Relaxed structures: Na(110) on Ta-ended Ta2N(0001) (ε-Fe2N structure)

The metal film is strained to fit the substrate, and the learned potential PET-MAD placed it. DFT then relaxed the substrate's upper half and the film's two nearest planes, with the rest of the film rigid.

The strained film alone (32 Na atoms), relaxed in r2SCAN+rVV10:
32
Lattice="7.9184 4.5717 0 -5.2789 9.1434 0 0 0 31.303" pbc="T T F"
Na 1.667 3.908 16.715
Na -1.341 6.507 16.731
Na 2.311 7.321 16.74
Na 5.942 7.664 16.747
Na -4.32 9.623 16.738
Na -0.665 9.921 16.715
Na 5.315 4.208 16.764
Na 2.939 10.747 16.768
Na 3.138 2.358 19.709
Na 3.798 5.787 19.729
Na -2.81 8.073 19.722
Na 4.458 9.213 19.738
Na -0.494 1.791 19.787
Na 0.171 5.217 19.77
Na 0.822 8.646 19.776
Na 1.486 12.073 19.807
Na 1.644 3.792 22.829
Na 5.273 4.364 22.829
Na -1.326 6.65 22.829
Na 2.304 7.221 22.829
Na 5.933 7.792 22.829
Na -4.295 9.507 22.829
Na -0.666 10.078 22.829
Na 2.964 10.65 22.829
Na -0.501 1.792 25.805
Na 3.129 2.364 25.805
Na 0.159 5.221 25.805
Na 3.788 5.792 25.805
Na -2.81 8.078 25.805
Na 0.819 8.65 25.805
Na 4.448 9.221 25.805
Na 1.479 12.078 25.805

The substrate's slab alone (24 N and 48 Ta atoms), relaxed in r2SCAN+rVV10:
72
Lattice="7.9184 4.5717 0 -5.2789 9.1434 0 0 0 31.303" pbc="T T F"
N 2.64 1.524 5.5
N 0.001 3.048 5.5
N 5.28 3.048 5.5
N 0 6.095 5.5
N 5.279 6.095 5.5
N -2.639 7.62 5.5
N 2.64 7.62 5.5
N 2.64 10.667 5.5
Ta 0.903 1.564 6.427
Ta -1.736 3.007 6.427
Ta 3.543 3.007 6.427
Ta 0.834 4.572 6.427
Ta 6.113 4.572 6.427
Ta -1.736 6.136 6.427
Ta 3.543 6.136 6.427
Ta -4.375 7.578 6.427
Ta 0.904 7.578 6.427
Ta -1.805 9.143 6.427
Ta 3.474 9.143 6.427
Ta 0.903 10.707 6.427
N 0 0 7.675
N -2.639 4.571 7.675
N 2.64 4.571 7.675
N 0 9.143 7.675
Ta -0.879 1.523 8.859
Ta 1.76 3.049 8.859
Ta -0.881 4.572 8.859
Ta 4.398 4.572 8.859
Ta -3.519 6.095 8.859
Ta 1.76 6.095 8.859
Ta -0.879 7.62 8.859
Ta 4.399 7.62 8.859
Ta -3.52 9.143 8.859
Ta 1.759 9.143 8.859
Ta -0.879 10.667 8.859
Ta 1.76 12.192 8.859
N 2.639 1.524 10.122
N 0 3.048 10.122
N 5.279 3.048 10.122
N 0 6.096 10.122
N 5.279 6.096 10.122
N -2.64 7.619 10.122
N 2.639 7.619 10.122
N 2.639 10.668 10.122
Ta 0.874 1.514 11.361
Ta -1.766 3.058 11.36
Ta 3.513 3.058 11.36
Ta 0.891 4.572 11.359
Ta 6.17 4.572 11.359
Ta -1.766 6.085 11.361
Ta 3.513 6.085 11.361
Ta -4.405 7.63 11.36
Ta 0.873 7.63 11.36
Ta -1.748 9.143 11.359
Ta 3.531 9.143 11.359
Ta 0.874 10.657 11.361
N 2.638 4.571 12.605
N 7.917 4.571 12.605
N -0.001 9.143 12.605
N 5.278 9.142 12.605
Ta 1.715 2.973 13.722
Ta -0.798 4.57 13.726
Ta 4.481 4.57 13.726
Ta 1.716 6.165 13.724
Ta 6.995 6.165 13.724
Ta -0.924 7.545 13.722
Ta 4.355 7.545 13.722
Ta -3.437 9.142 13.726
Ta 1.842 9.142 13.726
Ta -0.924 10.737 13.724
Ta 4.355 10.737 13.724
Ta 1.715 12.116 13.722

The strained film alone (32 Na atoms), relaxed in r2SCAN+rVV10:
32
Lattice="7.9184 4.5717 0 -5.2789 9.1434 0 0 0 31.303" pbc="T T F"
Na 1.627 3.806 15.916
Na 5.256 4.378 15.916
Na -1.343 6.664 15.916
Na 2.287 7.235 15.916
Na 5.916 7.807 15.916
Na -4.312 9.521 15.916
Na -0.683 10.092 15.916
Na 2.946 10.664 15.916
Na -0.518 1.806 18.892
Na 3.111 2.378 18.892
Na 0.142 5.235 18.892
Na 3.771 5.806 18.892
Na -2.827 8.092 18.892
Na 0.802 8.664 18.892
Na 4.431 9.235 18.892
Na 1.462 12.092 18.892
Na 1.627 3.806 21.868
Na 5.256 4.378 21.868
Na -1.343 6.664 21.868
Na 2.287 7.235 21.868
Na 5.916 7.807 21.868
Na -4.312 9.521 21.868
Na -0.683 10.092 21.868
Na 2.946 10.664 21.868
Na -0.518 1.806 24.845
Na 3.111 2.378 24.845
Na 0.142 5.235 24.845
Na 3.771 5.806 24.845
Na -2.827 8.092 24.845
Na 0.802 8.664 24.845
Na 4.431 9.235 24.845
Na 1.462 12.092 24.845
